Relaxed surfaces of P4Th3 (I-43d)

Miller indices refer to the conventional cell with roughly a = 8.7 Å. A slab's termination, or an adsorbate's site, needn't be the most stable one. Unless it was free, the lattice is the bulk crystal's, which may come from another functional.

A (100) slab (24 P and 18 Th atoms), relaxed in r2SCAN with the first 17 atoms held:
42
Lattice="8.6744 0 0 0 8.6744 0 0 0 28.2243" pbc="T T F"
P 1.492 5.829 11.74
P 7.183 7.183 11.74
Th 4.337 6.506 12.147
P 3.66 0.677 12.555
P 5.014 3.66 12.555
Th 6.506 1.084 13.232
Th 2.169 3.253 13.232
P 0.677 0.677 13.908
P 7.997 3.66 13.908
Th 0 6.506 14.316
P 2.846 5.829 14.723
P 5.829 7.183 14.723
Th 3.253 0 15.4
Th 5.422 4.337 15.4
P 5.829 1.492 16.077
P 2.846 2.846 16.077
Th 0 2.169 16.484
Th 0 2.169 8.104
P 8.139 4.897 8.243
P 0.535 8.115 8.243
Th 2.141 5.703 8.997
Th 6.533 7.308 8.997
P 4.927 4.924 9.521
P 3.748 8.088 9.521
Th 4.337 2.169 10.142
P 7.109 1.461 10.266
P 1.566 2.876 10.266
Th 1.101 0.031 11.05
Th 7.573 4.306 11.05
P 8.062 5.02 16.896
P 0.613 7.992 16.896
Th 2.25 5.486 17.706
Th 6.424 7.526 17.706
P 5.07 4.904 18.321
P 3.604 8.108 18.321
Th 4.337 2.169 18.446
P 7.078 1.451 19.086
P 1.596 2.887 19.086
Th 0.943 0.114 19.562
Th 7.731 4.223 19.562
P 1.012 6.078 20.398
P 7.663 6.934 20.398

A (100) slab (24 P and 18 Th atoms), relaxed in r2SCAN:
42
Lattice="8.6744 0 0 0 8.6744 0 0 0 28.6317" pbc="T T F"
Th 6.861 1.017 8.078
P 7.521 3.666 8.32
P 0.728 0.386 8.501
Th 0.032 6.265 9.087
P 5.932 7.209 9.178
P 2.787 5.878 9.398
Th 5.261 4.378 9.965
Th 3.267 8.641 10.014
P 5.826 1.517 10.625
P 2.866 2.801 10.691
Th 0.068 2.19 11.018
P 7.963 4.957 11.491
P 0.666 7.984 11.5
Th 6.536 7.599 12.132
Th 2.171 5.405 12.183
P 5.047 5.017 12.804
P 3.67 8.012 12.8
Th 4.353 2.16 13.231
P 7.193 1.496 13.61
P 1.488 2.835 13.632
Th 1.086 0 14.316
Th 7.599 4.337 14.316
P 1.488 5.839 14.999
P 7.193 7.179 15.022
Th 4.353 6.514 15.401
P 3.67 0.662 15.832
P 5.047 3.657 15.827
Th 2.171 3.269 16.449
Th 6.536 1.076 16.5
P 0.666 0.69 17.131
P 7.963 3.718 17.141
Th 0.068 6.484 17.614
P 2.866 5.874 17.941
P 5.826 7.158 18.007
Th 3.267 0.034 18.618
Th 5.261 4.297 18.666
P 2.787 2.796 19.234
P 5.932 1.466 19.454
Th 0.032 2.409 19.545
P 0.728 8.289 20.131
P 7.521 5.008 20.312
Th 6.861 7.657 20.554

A (310) slab (32 P and 24 Th atoms), relaxed in r2SCAN with the first 25 atoms held:
56
Lattice="8.6744 0 0 -4.3372 13.7155 0 0 0 26.3348" pbc="T T F"
Th -2.169 7.201 11.582
Th 0 10.63 11.582
P 0.677 1.887 11.667
P 3.66 6.43 11.754
P 1.492 13.287 11.754
Th 1.084 4.8 11.925
P 3.66 3.171 12.095
P -2.846 10.029 12.095
P 0.677 7.714 12.182
Th 6.506 2.4 12.268
Th 4.337 12.687 12.268
P -1.492 12.859 13.039
Th 3.253 8.915 13.296
P -1.492 4.971 13.554
Th 2.169 1.714 14.325
Th 4.337 5.143 14.325
P 0.677 10.116 14.41
P 7.997 0.943 14.497
P 5.829 7.801 14.497
Th 1.084 13.03 14.668
P 1.492 4.543 14.838
P 3.66 11.401 14.838
P 5.014 2.228 14.925
Th 0 7.201 15.011
Th -2.169 10.63 15.011
P 2.709 2.351 8.227
Th -1.107 6.352 8.171
P 4.958 7.358 8.707
P 1.364 5.204 8.921
Th 0.075 2.481 9.005
P -0.576 11.854 9.023
Th 2.081 12.758 9.092
P 5.869 1.789 9.29
Th -3.03 10.299 9.291
P -3.811 13.144 9.32
P -0.559 8.681 9.365
Th 4.205 4.352 9.499
Th 2.219 7.788 9.698
P 7.084 4.634 10.261
Th 3.191 0.645 10.388
P 2.892 10.414 10.642
P 2.851 7.463 16.011
Th 7.479 3.361 16.2
P -1.436 13.19 16.21
Th 2.066 10.096 16.928
Th -4.173 13.3 17.006
P -0.655 9.142 17.101
P 1.404 2.341 17.346
P 4.839 4.593 17.274
Th 5.641 7.63 17.328
Th 2.034 5.087 17.505
P -0.629 5.864 17.515
Th 4.203 1.614 17.561
P 4.823 10.375 17.65
P 1.615 13.008 17.662
P 6.899 1.168 18.367

A (211) slab (24 P and 18 Th atoms), relaxed in r2SCAN with the first 18 atoms held:
42
Lattice="7.5123 0 0 0 12.2675 0 0 0 26.244" pbc="T T F"
P 3.365 0 11.239
P 7.121 6.134 11.239
P 4.617 8.243 11.351
P 0.861 10.158 11.351
P 2.425 3.067 11.904
P 6.181 3.067 11.904
Th 0.626 0.767 12.347
Th 4.382 5.367 12.347
P 2.113 7.091 13.122
P 5.869 11.31 13.122
Th 6.886 8.434 13.232
Th 3.13 9.967 13.232
Th 4.382 1.533 13.675
Th 0.626 4.6 13.675
P 2.113 0 14.78
P 5.869 6.134 14.78
P 7.121 2.11 14.893
P 3.365 4.024 14.893
P 6.091 4.281 8.046
P 7.437 9.04 8.469
P 3.704 9.324 8.457
Th 5.533 6.936 8.869
Th 1.733 11.196 8.931
P 7.136 0.883 9.47
P 3.183 5.207 9.522
Th 4.57 2.583 9.713
Th 0.627 3.818 9.778
Th 1.94 7.69 10.181
Th 5.659 10.677 10.175
P 1.109 9.195 15.73
P 4.877 9.307 15.742
Th 6.809 11.673 15.92
Th 3.035 6.799 15.989
Th 1.879 2.358 16.7
Th 5.622 3.798 16.697
P 0.732 5.032 16.794
P 4.53 1.085 16.874
Th 6.636 7.411 17.184
Th 2.902 10.975 17.175
P 1.646 8.506 17.818
P 0.807 0.261 18.127
P 4.6 5.868 18.194

A (611) slab (64 P and 48 Th atoms), relaxed in r2SCAN with the first 44 atoms held:
112
Lattice="12.2675 0 0 0 18.9055 0 0 0 26.2185" pbc="T T F"
P 3.067 9.361 11.064
P 9.201 18.813 11.064
Th 3.834 3.234 11.152
Th 8.434 12.687 11.152
P 8.243 7.12 11.373
P 4.024 16.573 11.373
Th 7.667 2.239 12.032
Th 4.6 11.692 12.032
P 5.176 0.653 12.076
P 7.091 10.106 12.076
P 6.134 4.757 12.206
Th 5.367 7.711 12.207
P 6.134 14.209 12.206
Th 6.9 17.164 12.207
P 3.067 5.878 12.471
P 9.201 15.331 12.471
Th 9.967 9.204 12.559
Th 2.3 18.657 12.559
P 10.158 3.638 12.78
P 2.11 13.091 12.78
Th 1.533 8.209 13.439
Th 10.734 17.662 13.439
P 11.31 6.623 13.483
P 0.957 16.076 13.483
P 0 1.274 13.614
Th 0.767 4.229 13.615
P 0 10.727 13.614
Th 11.501 13.682 13.615
P 3.067 2.395 13.878
P 9.201 11.848 13.878
Th 8.434 5.721 13.966
Th 3.834 15.174 13.966
P 8.243 0.155 14.187
P 4.024 9.608 14.187
Th 4.6 4.726 14.846
Th 7.667 14.179 14.846
P 7.091 3.14 14.891
P 5.176 12.593 14.891
Th 5.367 0.746 15.022
P 6.134 7.244 15.021
Th 6.9 10.199 15.022
P 6.134 16.697 15.021
P 9.201 8.366 15.285
P 3.067 17.818 15.285
P 11.39 1.298 7.854
P 0.297 6.007 7.941
P 0.877 10.751 7.854
P 11.97 15.46 7.941
Th 1.327 3.431 8.113
Th 10.941 12.883 8.113
Th 11.39 8.524 8.184
Th 0.878 17.976 8.184
P 9.008 6.977 8.274
P 3.259 16.429 8.274
Th 8.531 0.944 8.542
Th 3.736 10.397 8.542
P 3.851 4.546 8.586
P 8.417 13.999 8.586
P 5.127 7.757 9.114
P 7.141 17.209 9.114
P 6.161 2.244 9.334
P 6.106 11.697 9.334
Th 6.824 5.202 9.351
Th 7.574 9.155 9.409
Th 5.444 14.655 9.351
Th 4.693 18.608 9.409
P 9.194 3.41 9.677
P 3.074 12.863 9.677
P 2.21 1.156 9.786
Th 2.402 6.722 9.784
P 10.057 10.609 9.786
Th 9.866 16.175 9.784
Th 10.673 5.691 10.549
Th 1.595 15.144 10.549
P 0.902 4.149 10.748
P 11.365 13.602 10.748
Th 11.486 1.717 10.821
P 12.266 8.218 10.815
Th 0.782 11.17 10.821
P 0.002 17.671 10.815
Th 9.962 2.277 15.539
Th 2.306 11.73 15.539
P 2.1 6.075 15.616
P 10.167 15.528 15.616
Th 1.488 1.093 16.261
P 1.043 9.102 16.282
Th 10.779 10.546 16.261
P 11.225 18.554 16.282
Th 11.433 6.7 16.455
Th 0.835 16.153 16.455
P 0.084 3.669 16.641
P 12.183 13.122 16.641
Th 3.784 8.208 16.696
Th 8.483 17.661 16.696
P 9.027 4.987 16.844
P 3.24 14.44 16.844
P 3.981 2.58 16.951
P 8.287 12.033 16.951
Th 7.665 7.423 17.523
Th 4.603 16.876 17.523
Th 6.697 3.342 17.658
Th 5.57 12.794 17.658
P 6.384 0.44 17.858
Th 2.499 4.571 17.896
P 5.883 9.893 17.858
Th 9.768 14.024 17.896
P 5.068 5.809 17.968
P 7.199 15.261 17.968
P 8.468 1.19 18.125
P 3.799 10.643 18.125
P 10.181 8.463 18.228
P 2.087 17.916 18.228

A (321) slab (40 P and 30 Th atoms), relaxed in r2SCAN with the first 31 atoms held:
70
Lattice="7.5123 0 0 -2.5041 18.7389 0 0 0 28.6591" pbc="T T F"
Th 0.626 13.887 11.939
P 4.617 5.857 12.085
P 3.365 15.226 12.085
P 0.861 7.737 12.447
Th 4.382 2.844 12.519
P 3.365 9.83 12.735
Th 1.878 17.568 13.098
P 2.113 4.391 13.606
Th 0.626 1.84 13.678
P -0.391 15.853 13.894
Th -0.626 5.689 13.968
Th 0.626 10.373 13.968
P -1.332 12.716 13.968
P 2.425 12.716 13.968
Th 3.13 7.194 14.258
P 5.869 8.534 14.403
P 4.617 17.903 14.403
P 3.365 1.045 14.765
Th 4.382 14.891 14.837
P 5.869 3.137 15.053
Th 4.382 10.875 15.417
P 2.113 16.437 15.924
Th 0.626 13.887 15.996
P 2.113 9.161 16.212
Th 3.13 3.681 16.286
P 1.173 6.023 16.286
P 4.929 6.023 16.286
Th -0.626 17.735 16.286
Th 5.634 0.502 16.576
P 0.861 1.841 16.722
P -0.391 11.211 16.722
P 6.03 2.616 8.123
P 4.459 17.802 8.991
Th 3.304 15.188 9.296
Th 4.52 0.494 9.43
Th 5.517 5.101 9.361
P -0.094 7.223 9.376
P 3.641 7.567 9.447
Th 0.554 1.839 9.714
P 3.163 3.248 9.754
P 2.359 12.485 9.799
Th 1.773 9.528 10.22
P -1.672 14.424 10.21
P 1.017 16.569 10.365
Th 1.918 5.645 10.776
P -0.492 10.975 11.298
Th 5.676 8.448 11.35
P -0.411 3.868 11.518
Th -1.797 17.05 11.515
P 2.467 0.671 11.666
P 6.192 0.686 11.725
Th 4.422 12.426 11.705
Th -0.712 8.349 17.143
P 3.397 13.064 17.084
P -1.658 15.141 17.285
Th 6.881 4.14 17.606
Th 2.8 7.138 18.286
P 4.694 2.517 18.42
P 4.5 9.716 18.446
Th 1.9 10.985 18.52
Th 3.133 15.65 18.578
Th 5.632 12.499 18.815
P 1.159 17.894 18.768
P 5.013 18.059 18.766
P 1.818 4.336 19.092
Th 2.13 1.539 19.215
P 0.781 13.718 19.157
P 0.825 8.609 19.504
Th -0.79 16.038 19.801
P 4.653 14.388 20.602

A (411) slab (48 P and 36 Th atoms), relaxed in r2SCAN with the first 34 atoms held:
84
Lattice="12.2675 0 0 -6.1338 13.0117 0 0 0 28.4608" pbc="T T F"
P 3.067 1.04 11.834
P -0.957 5.286 11.899
P 2.11 11.792 11.899
Th 1.533 6.867 12.026
Th 8.434 4.337 12.282
P 0 9.351 12.472
Th -0.767 12.289 12.793
P 7.091 1.671 12.921
P 4.024 8.177 12.921
P -3.067 10.438 12.857
Th 4.6 3.253 13.049
Th 9.967 0.723 13.304
P 6.134 5.737 13.495
Th 6.9 8.674 13.815
P 2.11 4.563 13.944
P -3.067 6.823 13.879
P 5.176 11.069 13.944
Th -4.6 12.65 14.071
Th 2.3 10.12 14.326
P 0 2.123 14.517
Th -0.767 5.06 14.838
P 9.201 3.209 14.901
P 4.024 0.949 14.966
P 0.957 7.454 14.966
Th -1.533 9.036 15.093
Th 3.834 6.506 15.349
P 0 11.52 15.539
Th 6.9 1.446 15.86
P 3.067 12.606 15.923
P 5.176 3.84 15.988
P -4.024 10.346 15.988
Th 7.667 5.422 16.115
Th 2.3 2.891 16.371
P 6.134 7.906 16.562
P 1.94 0.152 8.058
Th 2.112 5.872 8.53
P 0.869 3.336 8.714
Th 11.642 0.762 8.847
P 3.253 12.042 8.808
P -1.862 9.629 8.972
Th -1.559 4.796 9.234
Th 3.633 2.064 9.324
P -0.07 7.196 9.374
P 3.221 8.163 9.671
Th 0.774 10.087 9.716
P -0.854 12.623 9.831
P 8.274 5.915 9.877
Th 7.651 0.977 10.144
Th -3.622 11.477 10.158
P 6.062 3.479 10.363
P 10.116 2.413 10.745
Th 5.511 6.477 10.742
P 3.102 4.648 10.793
P 6.982 8.985 10.842
Th 4.537 10.453 11.002
Th -2.381 7.998 11.155
P 6.169 12.922 11.412
Th 0.767 2.902 11.79
Th 5.36 10.875 16.865
P 0.947 0.263 16.998
P -2.113 6.643 16.999
Th 10.651 1.811 17.176
P 3.016 9.037 17.225
P 0.024 4.288 17.501
Th -2.359 12.329 17.544
Th 0.62 7.279 17.917
P 8.195 3.112 17.961
Th 1.538 11.441 18.05
P -0.922 9.741 18.077
P 3.217 5.538 18.261
Th -3.653 8.665 18.34
P 6.079 0.697 18.527
Th 5.472 3.501 18.778
P 4.045 12.472 18.947
Th 4.93 7.72 19.018
P 2.951 1.896 19.146
P 7.161 6.046 19.291
Th 9.922 4.897 19.363
P 6.449 10.096 19.661
Th 0.507 0.07 19.78
Th 1.359 4.105 20.003
P -3.788 10.91 20.029
P -0.907 2.524 20.134
P -0.203 6.353 20.444
